Relaxed structures from a DFT study of CF2 adsorbed on TiN(111), with a full layer of O in the places of the next N

They can include metastable forms and reference structures, such as a clean host or a free molecule. Learned potentials proposed many of the starting structures, and made any amorphous part.

A slab (CF2N36O24Ti48), relaxed in r2SCAN+rVV10 with the first 48 atoms held:
111
Lattice="10.3475 0 0 -5.1737 8.9612 0 0 0 26" pbc="T T F"
O 1.725 0 5
O 6.898 0 5
O -0.862 1.494 5
O 4.311 1.494 5
O 1.725 2.987 5
O 6.898 2.987 5
O -0.862 4.481 5
O 4.311 4.481 5
O -3.449 5.974 5
O 1.725 5.974 5
O -0.862 7.468 5
O 4.311 7.468 5
Ti 3.449 0 5.95
Ti 8.623 0 5.95
Ti 0.862 1.494 5.95
Ti 6.036 1.494 5.95
Ti -1.725 2.987 5.95
Ti 3.449 2.987 5.95
Ti 0.862 4.481 5.95
Ti 6.036 4.481 5.95
Ti -1.725 5.974 5.95
Ti 3.449 5.974 5.95
Ti -4.311 7.468 5.95
Ti 0.862 7.468 5.95
N 0 0 7.17
N 5.174 0 7.17
N 2.587 1.494 7.17
N 7.761 1.494 7.17
N 0 2.987 7.17
N 5.174 2.987 7.17
N -2.587 4.481 7.17
N 2.587 4.481 7.17
N 0 5.974 7.17
N 5.174 5.974 7.17
N -2.587 7.468 7.17
N 2.587 7.468 7.17
Ti 1.725 0 8.389
Ti 6.898 0 8.389
Ti -0.862 1.494 8.389
Ti 4.311 1.494 8.389
Ti 1.725 2.987 8.389
Ti 6.898 2.987 8.389
Ti -0.862 4.481 8.389
Ti 4.311 4.481 8.389
Ti -3.449 5.974 8.389
Ti 1.725 5.974 8.389
Ti -0.862 7.468 8.389
Ti 4.311 7.468 8.389
N 3.449 0.009 9.616
N 8.629 0.002 9.606
N 0.87 1.498 9.616
N 6.039 1.496 9.614
N -1.725 2.989 9.598
N 3.449 2.987 9.611
N 0.863 4.485 9.614
N 6.033 4.48 9.614
N -1.726 5.981 9.607
N 3.45 5.972 9.614
N -4.309 7.472 9.596
N 0.863 7.469 9.598
Ti 7.781 1.503 10.82
Ti -0.011 2.991 10.808
Ti 5.156 2.991 10.833
Ti -2.575 4.475 10.802
Ti 2.599 4.467 10.832
Ti -0.002 5.996 10.821
Ti 5.186 5.995 10.803
Ti -2.601 7.483 10.826
Ti 2.576 7.476 10.802
Ti -5.154 8.957 10.826
Ti 0.008 8.953 10.809
Ti 2.601 1.517 10.856
N 9.469 1.499 12.045
N 6.907 2.989 12.045
N -3.449 5.982 12.048
N 1.722 5.983 12.045
N -0.849 7.457 12.046
N 4.318 7.472 12.048
N 4.296 1.518 12.096
N 1.752 2.986 12.095
N -0.866 4.474 12.05
N 4.308 4.475 12.076
N -3.451 8.958 12.064
N 1.721 8.955 12.05
Ti 0.785 1.492 13.208
Ti -1.687 8.893 13.209
Ti 8.616 0.008 13.291
Ti 6.035 1.483 13.268
Ti -1.731 2.998 13.339
Ti 0.853 4.474 13.269
Ti 6.044 4.505 13.258
Ti -1.715 5.972 13.29
Ti 3.466 5.993 13.258
Ti -4.299 7.49 13.35
Ti 0.874 7.467 13.339
Ti 3.464 3.013 13.571
O 7.769 1.497 14.22
O -0.018 2.997 14.216
O 5.259 2.994 14.229
O -2.583 4.479 14.221
O 2.55 4.557 14.229
O -0.001 5.982 14.22
O 5.177 5.981 14.216
O -2.596 7.441 14.229
O 2.583 7.471 14.221
O 5.155 8.941 14.228
O 0.017 8.951 14.217
O 2.511 1.364 14.403
C 2.99 2.193 15.446
F 3.849 1.521 16.211
F 1.979 2.599 16.21

A slab (CF2N36O24Ti48), relaxed in r2SCAN+rVV10 with the first 48 atoms held:
111
Lattice="10.3475 0 0 -5.1737 8.9612 0 0 0 26" pbc="T T F"
O 1.725 0 5
O 6.898 0 5
O -0.862 1.494 5
O 4.311 1.494 5
O 1.725 2.987 5
O 6.898 2.987 5
O -0.862 4.481 5
O 4.311 4.481 5
O -3.449 5.974 5
O 1.725 5.974 5
O -0.862 7.468 5
O 4.311 7.468 5
Ti 3.449 0 5.95
Ti 8.623 0 5.95
Ti 0.862 1.494 5.95
Ti 6.036 1.494 5.95
Ti -1.725 2.987 5.95
Ti 3.449 2.987 5.95
Ti 0.862 4.481 5.95
Ti 6.036 4.481 5.95
Ti -1.725 5.974 5.95
Ti 3.449 5.974 5.95
Ti -4.311 7.468 5.95
Ti 0.862 7.468 5.95
N 0 0 7.17
N 5.174 0 7.17
N 2.587 1.494 7.17
N 7.761 1.494 7.17
N 0 2.987 7.17
N 5.174 2.987 7.17
N -2.587 4.481 7.17
N 2.587 4.481 7.17
N 0 5.974 7.17
N 5.174 5.974 7.17
N -2.587 7.468 7.17
N 2.587 7.468 7.17
Ti 1.725 0 8.389
Ti 6.898 0 8.389
Ti -0.862 1.494 8.389
Ti 4.311 1.494 8.389
Ti 1.725 2.987 8.389
Ti 6.898 2.987 8.389
Ti -0.862 4.481 8.389
Ti 4.311 4.481 8.389
Ti -3.449 5.974 8.389
Ti 1.725 5.974 8.389
Ti -0.862 7.468 8.389
Ti 4.311 7.468 8.389
N 8.631 0.013 9.596
N 0.862 1.503 9.613
N 6.038 1.496 9.615
N -1.717 2.991 9.612
N 3.447 2.995 9.614
N 0.863 4.482 9.605
N 6.024 4.482 9.597
N -1.717 5.976 9.612
N 3.445 5.969 9.616
N -4.31 7.471 9.615
N 0.861 7.46 9.615
N -1.717 8.951 9.597
Ti -0.005 0.028 10.82
Ti 2.61 1.464 10.774
Ti 7.788 1.502 10.822
Ti 5.166 3.006 10.827
Ti 7.725 4.484 10.776
Ti 5.165 5.963 10.819
Ti -2.563 7.468 10.827
Ti 2.61 7.505 10.772
Ti -0.004 8.944 10.817
Ti 0.026 3.034 10.881
Ti 2.538 4.485 10.872
Ti 0.026 5.934 10.874
N 6.908 0.006 12.05
N 1.754 2.941 12.015
N -0.91 4.484 12.02
N 1.754 6.028 12.014
N 4.312 1.487 12.056
N 9.485 1.491 12.056
N 6.891 2.994 12.056
N 4.317 4.484 12.057
N 6.892 5.971 12.057
N -0.861 7.476 12.055
N 4.311 7.479 12.05
N -3.441 8.959 12.054
Ti 0.879 1.543 13.215
Ti -1.698 3.026 13.209
Ti 3.399 3.02 13.229
Ti -1.687 5.949 13.216
Ti 3.399 5.958 13.23
Ti 0.876 7.424 13.223
Ti 3.452 0.03 13.354
Ti 6.035 1.512 13.357
Ti 6.063 4.498 13.357
Ti -4.3 7.476 13.357
Ti 3.446 8.956 13.357
O 5.174 0.02 14.213
O 2.588 1.5 14.232
O 7.748 1.478 14.214
O 5.189 2.987 14.215
O -2.582 4.483 14.235
O 5.189 5.984 14.214
O -2.596 7.483 14.213
O 2.59 7.47 14.229
O 5.168 8.942 14.215
O 2.62 4.488 14.335
O -0.026 2.931 14.375
O -0.015 6.027 14.36
Ti 0.825 4.468 14.87
C 0.882 4.487 16.932
F 0.698 3.469 17.736
F 1.14 5.551 17.656

A slab (CF2N36O24Ti48), relaxed in rev-vdW-DF2 with the first 48 atoms held:
111
Lattice="10.362 0 0 -5.181 8.9737 0 0 0 26.0364" pbc="T T F"
O 1.727 0 5.007
O 6.908 0 5.007
O -0.863 1.496 5.007
O 4.317 1.496 5.007
O 1.727 2.991 5.007
O 6.908 2.991 5.007
O -0.863 4.487 5.007
O 4.317 4.487 5.007
O -3.454 5.982 5.007
O 1.727 5.982 5.007
O -0.863 7.479 5.007
O 4.317 7.479 5.007
Ti 3.454 0 5.958
Ti 8.635 0 5.958
Ti 0.863 1.496 5.958
Ti 6.045 1.496 5.958
Ti -1.727 2.991 5.958
Ti 3.454 2.991 5.958
Ti 0.863 4.487 5.958
Ti 6.045 4.487 5.958
Ti -1.727 5.982 5.958
Ti 3.454 5.982 5.958
Ti -4.317 7.479 5.958
Ti 0.863 7.479 5.958
N 0 0 7.18
N 5.181 0 7.18
N 2.591 1.496 7.18
N 7.772 1.496 7.18
N 0 2.991 7.18
N 5.181 2.991 7.18
N -2.591 4.487 7.18
N 2.591 4.487 7.18
N 0 5.982 7.18
N 5.181 5.982 7.18
N -2.591 7.479 7.18
N 2.591 7.479 7.18
Ti 1.727 0 8.401
Ti 6.908 0 8.401
Ti -0.863 1.496 8.401
Ti 4.317 1.496 8.401
Ti 1.727 2.991 8.401
Ti 6.908 2.991 8.401
Ti -0.863 4.487 8.401
Ti 4.317 4.487 8.401
Ti -3.454 5.982 8.401
Ti 1.727 5.982 8.401
Ti -0.863 7.479 8.401
Ti 4.317 7.479 8.401
N 3.453 0.009 9.628
N 8.641 0.002 9.619
N 0.871 1.499 9.628
N 6.047 1.498 9.626
N -1.726 2.993 9.612
N 3.454 2.991 9.624
N 0.864 4.491 9.626
N 6.041 4.486 9.626
N -1.729 5.989 9.619
N 3.455 5.98 9.627
N -4.315 7.482 9.61
N 0.864 7.479 9.612
Ti 7.789 1.504 10.833
Ti -0.008 2.995 10.823
Ti 5.165 2.995 10.846
Ti -2.58 4.483 10.818
Ti 2.601 4.475 10.846
Ti -0.002 6.002 10.834
Ti 5.192 6.002 10.818
Ti -2.602 7.492 10.841
Ti 2.582 7.486 10.819
Ti -5.163 8.971 10.841
Ti 0.007 8.969 10.823
Ti 2.602 1.516 10.87
N 4.302 1.52 12.11
N 9.483 1.5 12.06
N 1.755 2.991 12.109
N 6.916 2.993 12.059
N -0.867 4.481 12.064
N 4.312 4.478 12.092
N -3.454 5.989 12.062
N 1.724 5.99 12.059
N -0.852 7.467 12.06
N 4.323 7.481 12.062
N -3.456 8.971 12.078
N 1.724 8.968 12.064
Ti 0.788 1.495 13.227
Ti -1.69 8.908 13.229
Ti 8.628 0.005 13.311
Ti 6.044 1.484 13.285
Ti 0.854 4.481 13.286
Ti 6.05 4.51 13.278
Ti -1.719 5.979 13.31
Ti 3.47 5.999 13.278
Ti 8.628 3 13.35
Ti -4.306 7.499 13.358
Ti 0.874 7.476 13.351
Ti 3.469 3.017 13.576
O 7.779 1.498 14.246
O -0.017 2.999 14.241
O -2.586 4.485 14.247
O -0.002 5.99 14.246
O 5.184 5.987 14.242
O 2.586 7.481 14.247
O 0.015 8.963 14.242
O 5.265 2.997 14.255
O 2.553 4.562 14.256
O -2.598 7.451 14.253
O 5.161 8.955 14.253
O 2.514 1.365 14.433
C 2.994 2.194 15.48
F 3.863 1.524 16.253
F 1.978 2.61 16.253

A slab (CF2N36O24Ti48), relaxed in vdW-DF2 with the first 48 atoms held:
111
Lattice="10.6041 0 0 -5.3021 9.1834 0 0 0 26.6448" pbc="T T F"
O 1.768 0 5.124
O 7.069 0 5.124
O -0.883 1.531 5.124
O 4.418 1.531 5.124
O 1.768 3.061 5.124
O 7.069 3.061 5.124
O -0.883 4.592 5.124
O 4.418 4.592 5.124
O -3.535 6.122 5.124
O 1.768 6.122 5.124
O -0.883 7.653 5.124
O 4.418 7.653 5.124
Ti 3.534 0 6.098
Ti 8.837 0 6.098
Ti 0.883 1.531 6.098
Ti 6.186 1.531 6.098
Ti -1.768 3.061 6.098
Ti 3.534 3.061 6.098
Ti 0.883 4.592 6.098
Ti 6.186 4.592 6.098
Ti -1.768 6.122 6.098
Ti 3.534 6.122 6.098
Ti -4.418 7.653 6.098
Ti 0.883 7.653 6.098
N 0 0 7.348
N 5.302 0 7.348
N 2.651 1.531 7.348
N 7.953 1.531 7.348
N 0 3.061 7.348
N 5.302 3.061 7.348
N -2.651 4.592 7.348
N 2.651 4.592 7.348
N 0 6.122 7.348
N 5.302 6.122 7.348
N -2.651 7.653 7.348
N 2.651 7.653 7.348
Ti 1.768 0 8.597
Ti 7.069 0 8.597
Ti -0.883 1.531 8.597
Ti 4.418 1.531 8.597
Ti 1.768 3.061 8.597
Ti 7.069 3.061 8.597
Ti -0.883 4.592 8.597
Ti 4.418 4.592 8.597
Ti -3.535 6.122 8.597
Ti 1.768 6.122 8.597
Ti -0.883 7.653 8.597
Ti 4.418 7.653 8.597
N 8.84 0.002 9.848
N -1.768 3.063 9.824
N 3.535 3.061 9.84
N -1.768 6.127 9.848
N -4.415 7.658 9.821
N 0.885 7.654 9.824
N 3.535 0.008 9.856
N 0.891 1.535 9.856
N 6.188 1.534 9.854
N 0.886 4.596 9.854
N 6.184 4.591 9.853
N 3.535 6.121 9.853
Ti 2.68 1.58 11.137
Ti 7.982 1.562 11.092
Ti -0.029 3.067 11.076
Ti 5.259 3.068 11.113
Ti -2.63 4.567 11.076
Ti 2.678 4.558 11.112
Ti 0.013 6.162 11.093
Ti 5.325 6.162 11.077
Ti -2.686 7.666 11.088
Ti 2.619 7.659 11.077
Ti -5.273 9.16 11.088
Ti 0.019 9.161 11.076
N 9.704 1.542 12.338
N 7.089 3.062 12.342
N -0.891 4.578 12.343
N -3.537 6.138 12.339
N 1.759 6.14 12.342
N -0.865 7.644 12.338
N 4.433 7.659 12.34
N 1.759 9.17 12.343
N 4.399 1.552 12.393
N 1.795 3.056 12.392
N 4.42 4.595 12.356
N -3.542 9.172 12.356
Ti 0.803 1.534 13.506
Ti 6.182 1.52 13.544
Ti 0.876 4.583 13.546
Ti 6.185 4.614 13.535
Ti 3.554 6.132 13.535
Ti -1.724 9.114 13.508
Ti 8.828 0 13.582
Ti -1.763 6.116 13.581
Ti 8.817 3.07 13.792
Ti 0.9 7.64 13.793
Ti -4.411 7.666 13.795
Ti 3.555 3.096 14.087
O 7.967 1.539 14.562
O -0.031 3.066 14.554
O 5.37 3.071 14.585
O -2.641 4.587 14.565
O 2.625 4.656 14.586
O 0 6.138 14.562
O 5.313 6.142 14.559
O -2.665 7.63 14.566
O 2.641 7.66 14.565
O 0.019 9.159 14.555
O 5.289 9.16 14.566
O 2.572 1.395 14.75
C 3.006 2.146 15.914
F 3.837 1.381 16.678
F 1.927 2.482 16.677

A slab (N36O24Ti48), relaxed in rev-vdW-DF2 with the first 48 atoms held:
108
Lattice="10.362 0 0 -5.181 8.9737 0 0 0 26.0364" pbc="T T F"
O 1.727 0 5.007
O 6.908 0 5.007
O -0.863 1.496 5.007
O 4.317 1.496 5.007
O 1.727 2.991 5.007
O 6.908 2.991 5.007
O -0.863 4.487 5.007
O 4.317 4.487 5.007
O -3.454 5.982 5.007
O 1.727 5.982 5.007
O -0.863 7.479 5.007
O 4.317 7.479 5.007
Ti 3.454 0 5.958
Ti 8.635 0 5.958
Ti 0.863 1.496 5.958
Ti 6.045 1.496 5.958
Ti -1.727 2.991 5.958
Ti 3.454 2.991 5.958
Ti 0.863 4.487 5.958
Ti 6.045 4.487 5.958
Ti -1.727 5.982 5.958
Ti 3.454 5.982 5.958
Ti -4.317 7.479 5.958
Ti 0.863 7.479 5.958
N 0 0 7.18
N 5.181 0 7.18
N 2.591 1.496 7.18
N 7.772 1.496 7.18
N 0 2.991 7.18
N 5.181 2.991 7.18
N -2.591 4.487 7.18
N 2.591 4.487 7.18
N 0 5.982 7.18
N 5.181 5.982 7.18
N -2.591 7.479 7.18
N 2.591 7.479 7.18
Ti 1.727 0 8.401
Ti 6.908 0 8.401
Ti -0.863 1.496 8.401
Ti 4.317 1.496 8.401
Ti 1.727 2.991 8.401
Ti 6.908 2.991 8.401
Ti -0.863 4.487 8.401
Ti 4.317 4.487 8.401
Ti -3.454 5.982 8.401
Ti 1.727 5.982 8.401
Ti -0.863 7.479 8.401
Ti 4.317 7.479 8.401
N 3.455 0.002 9.622
N 8.636 0.002 9.621
N 0.864 1.497 9.621
N 6.045 1.497 9.621
N -1.726 2.993 9.621
N 3.455 2.993 9.621
N 0.864 4.488 9.621
N 6.045 4.489 9.621
N -1.726 5.984 9.621
N 3.455 5.984 9.621
N -4.317 7.48 9.621
N 0.864 7.48 9.621
Ti 0.002 0.003 10.834
Ti 5.183 0.003 10.834
Ti 2.592 1.498 10.833
Ti 7.773 1.498 10.834
Ti 0.001 2.994 10.834
Ti 5.183 2.994 10.833
Ti -2.589 4.489 10.834
Ti 2.592 4.49 10.834
Ti 0.001 5.985 10.834
Ti 5.182 5.986 10.833
Ti -2.589 7.481 10.834
Ti 2.592 7.481 10.834
N 1.728 0.002 12.071
N 6.909 0.002 12.072
N -0.862 1.498 12.072
N 4.319 1.498 12.072
N 1.728 2.993 12.072
N 6.909 2.993 12.072
N -0.863 4.489 12.072
N 4.318 4.489 12.072
N -3.453 5.984 12.071
N 1.728 5.984 12.072
N -0.863 7.48 12.072
N 4.319 7.48 12.072
Ti 3.459 0.009 13.317
Ti 8.64 0.01 13.316
Ti 0.868 1.505 13.318
Ti 6.05 1.505 13.318
Ti -1.721 3.001 13.317
Ti 3.459 3 13.318
Ti 0.869 4.497 13.316
Ti 6.051 4.496 13.316
Ti -1.721 5.992 13.318
Ti 3.459 5.992 13.318
Ti -4.312 7.487 13.317
Ti 0.869 7.488 13.316
O 0.001 0.001 14.252
O 5.181 0.001 14.252
O 2.591 1.496 14.252
O 7.772 1.497 14.253
O 0.001 2.992 14.252
O 5.181 2.992 14.252
O -2.591 4.488 14.252
O 2.591 4.487 14.252
O 0 5.983 14.252
O 5.181 5.983 14.252
O -2.591 7.479 14.252
O 2.591 7.479 14.252

A slab (N36O24Ti48), relaxed in vdW-DF2 with the first 48 atoms held:
108
Lattice="10.6041 0 0 -5.3021 9.1834 0 0 0 26.6448" pbc="T T F"
O 1.768 0 5.124
O 7.069 0 5.124
O -0.883 1.531 5.124
O 4.418 1.531 5.124
O 1.768 3.061 5.124
O 7.069 3.061 5.124
O -0.883 4.592 5.124
O 4.418 4.592 5.124
O -3.535 6.122 5.124
O 1.768 6.122 5.124
O -0.883 7.653 5.124
O 4.418 7.653 5.124
Ti 3.534 0 6.098
Ti 8.837 0 6.098
Ti 0.883 1.531 6.098
Ti 6.186 1.531 6.098
Ti -1.768 3.061 6.098
Ti 3.534 3.061 6.098
Ti 0.883 4.592 6.098
Ti 6.186 4.592 6.098
Ti -1.768 6.122 6.098
Ti 3.534 6.122 6.098
Ti -4.418 7.653 6.098
Ti 0.883 7.653 6.098
N 0 0 7.348
N 5.302 0 7.348
N 2.651 1.531 7.348
N 7.953 1.531 7.348
N 0 3.061 7.348
N 5.302 3.061 7.348
N -2.651 4.592 7.348
N 2.651 4.592 7.348
N 0 6.122 7.348
N 5.302 6.122 7.348
N -2.651 7.653 7.348
N 2.651 7.653 7.348
Ti 1.768 0 8.597
Ti 7.069 0 8.597
Ti -0.883 1.531 8.597
Ti 4.418 1.531 8.597
Ti 1.768 3.061 8.597
Ti 7.069 3.061 8.597
Ti -0.883 4.592 8.597
Ti 4.418 4.592 8.597
Ti -3.535 6.122 8.597
Ti 1.768 6.122 8.597
Ti -0.883 7.653 8.597
Ti 4.418 7.653 8.597
N 3.535 0.001 9.848
N 8.837 0.001 9.847
N 0.884 1.532 9.848
N 6.186 1.532 9.848
N -1.767 3.062 9.847
N 3.535 3.063 9.848
N 0.884 4.593 9.847
N 6.186 4.593 9.848
N -1.767 6.124 9.847
N 3.535 6.124 9.847
N -4.418 7.654 9.847
N 0.884 7.654 9.848
Ti 0.001 0.002 11.087
Ti 5.303 0.002 11.087
Ti 2.652 1.532 11.086
Ti 7.954 1.532 11.087
Ti 0.001 3.063 11.087
Ti 5.303 3.063 11.086
Ti -2.65 4.593 11.086
Ti 2.652 4.594 11.086
Ti 0.001 6.124 11.087
Ti 5.303 6.124 11.086
Ti -2.65 7.655 11.086
Ti 2.652 7.655 11.087
N 1.769 0.004 12.352
N 7.071 0.004 12.353
N -0.882 1.534 12.353
N 4.42 1.534 12.353
N 1.769 3.064 12.353
N 7.071 3.064 12.352
N -0.882 4.595 12.353
N 4.42 4.595 12.352
N -3.533 6.126 12.352
N 1.769 6.125 12.352
N -0.882 7.656 12.353
N 4.42 7.656 12.353
Ti 3.545 0.017 13.64
Ti 8.846 0.018 13.64
Ti 0.893 1.548 13.641
Ti 6.196 1.548 13.641
Ti -1.757 3.079 13.64
Ti 3.545 3.079 13.641
Ti 0.894 4.61 13.64
Ti 6.197 4.609 13.64
Ti -1.756 6.14 13.641
Ti 3.545 6.141 13.641
Ti -4.409 7.67 13.641
Ti 0.894 7.671 13.639
O 0.002 0.003 14.564
O 5.303 0.004 14.564
O 2.653 1.534 14.564
O 7.955 1.534 14.564
O 0.002 3.064 14.564
O 5.303 3.065 14.564
O -2.65 4.595 14.564
O 2.653 4.595 14.564
O 0.001 6.125 14.564
O 5.304 6.125 14.564
O -2.65 7.656 14.564
O 2.653 7.656 14.564

A slab (N36O24Ti48), relaxed in vdW-DF2 with the first 48 atoms held:
108
Lattice="10.6041 0 0 -5.3021 9.1834 0 0 0 26.6448" pbc="T T F"
O 1.768 0 5.124
O 7.069 0 5.124
O -0.883 1.531 5.124
O 4.418 1.531 5.124
O 1.768 3.061 5.124
O 7.069 3.061 5.124
O -0.883 4.592 5.124
O 4.418 4.592 5.124
O -3.535 6.122 5.124
O 1.768 6.122 5.124
O -0.883 7.653 5.124
O 4.418 7.653 5.124
Ti 3.534 0 6.098
Ti 8.837 0 6.098
Ti 0.883 1.531 6.098
Ti 6.186 1.531 6.098
Ti -1.768 3.061 6.098
Ti 3.534 3.061 6.098
Ti 0.883 4.592 6.098
Ti 6.186 4.592 6.098
Ti -1.768 6.122 6.098
Ti 3.534 6.122 6.098
Ti -4.418 7.653 6.098
Ti 0.883 7.653 6.098
N 0 0 7.348
N 5.302 0 7.348
N 2.651 1.531 7.348
N 7.953 1.531 7.348
N 0 3.061 7.348
N 5.302 3.061 7.348
N -2.651 4.592 7.348
N 2.651 4.592 7.348
N 0 6.122 7.348
N 5.302 6.122 7.348
N -2.651 7.653 7.348
N 2.651 7.653 7.348
Ti 1.768 0 8.597
Ti 7.069 0 8.597
Ti -0.883 1.531 8.597
Ti 4.418 1.531 8.597
Ti 1.768 3.061 8.597
Ti 7.069 3.061 8.597
Ti -0.883 4.592 8.597
Ti 4.418 4.592 8.597
Ti -3.535 6.122 8.597
Ti 1.768 6.122 8.597
Ti -0.883 7.653 8.597
Ti 4.418 7.653 8.597
N -1.766 3.063 9.832
N 3.536 3.063 9.832
N -4.417 7.654 9.832
N 0.884 7.655 9.832
N 3.535 0.002 9.852
N 8.837 0.002 9.852
N 0.885 1.532 9.852
N 6.187 1.532 9.852
N 0.884 4.594 9.852
N 6.186 4.593 9.852
N -1.766 6.123 9.852
N 3.536 6.124 9.852
Ti 2.668 1.56 11.092
Ti 7.971 1.56 11.091
Ti -0.028 3.064 11.088
Ti 5.274 3.065 11.088
Ti -2.634 4.568 11.088
Ti 2.668 4.569 11.088
Ti 0.017 6.152 11.092
Ti 5.319 6.153 11.09
Ti -2.68 7.656 11.088
Ti 2.622 7.657 11.088
Ti -5.285 9.16 11.088
Ti 0.016 9.161 11.089
N -3.54 6.135 12.35
N -0.889 1.543 12.35
N 4.412 1.544 12.351
N 1.781 3.063 12.35
N 7.083 3.063 12.35
N -0.889 4.582 12.352
N 4.413 4.583 12.352
N 1.762 6.136 12.351
N -0.87 7.654 12.351
N 4.432 7.655 12.35
N -3.54 9.174 12.353
N 1.762 9.174 12.352
Ti 3.539 0.008 13.57
Ti 8.839 0.009 13.57
Ti 0.889 1.538 13.569
Ti 6.191 1.538 13.568
Ti 0.887 4.6 13.569
Ti 6.188 4.601 13.569
Ti -1.761 6.13 13.569
Ti 3.54 6.128 13.569
Ti -1.763 3.071 13.785
Ti 3.539 3.068 13.785
Ti -4.413 7.663 13.787
Ti 0.89 7.662 13.786
O 2.659 1.546 14.568
O 7.963 1.547 14.568
O -0.014 3.062 14.568
O 5.289 3.063 14.567
O -2.644 4.582 14.568
O 2.659 4.581 14.568
O 0.009 6.138 14.567
O 5.312 6.139 14.567
O -2.665 7.653 14.569
O 2.639 7.654 14.568
O -5.295 9.172 14.569
O 0.007 9.171 14.569
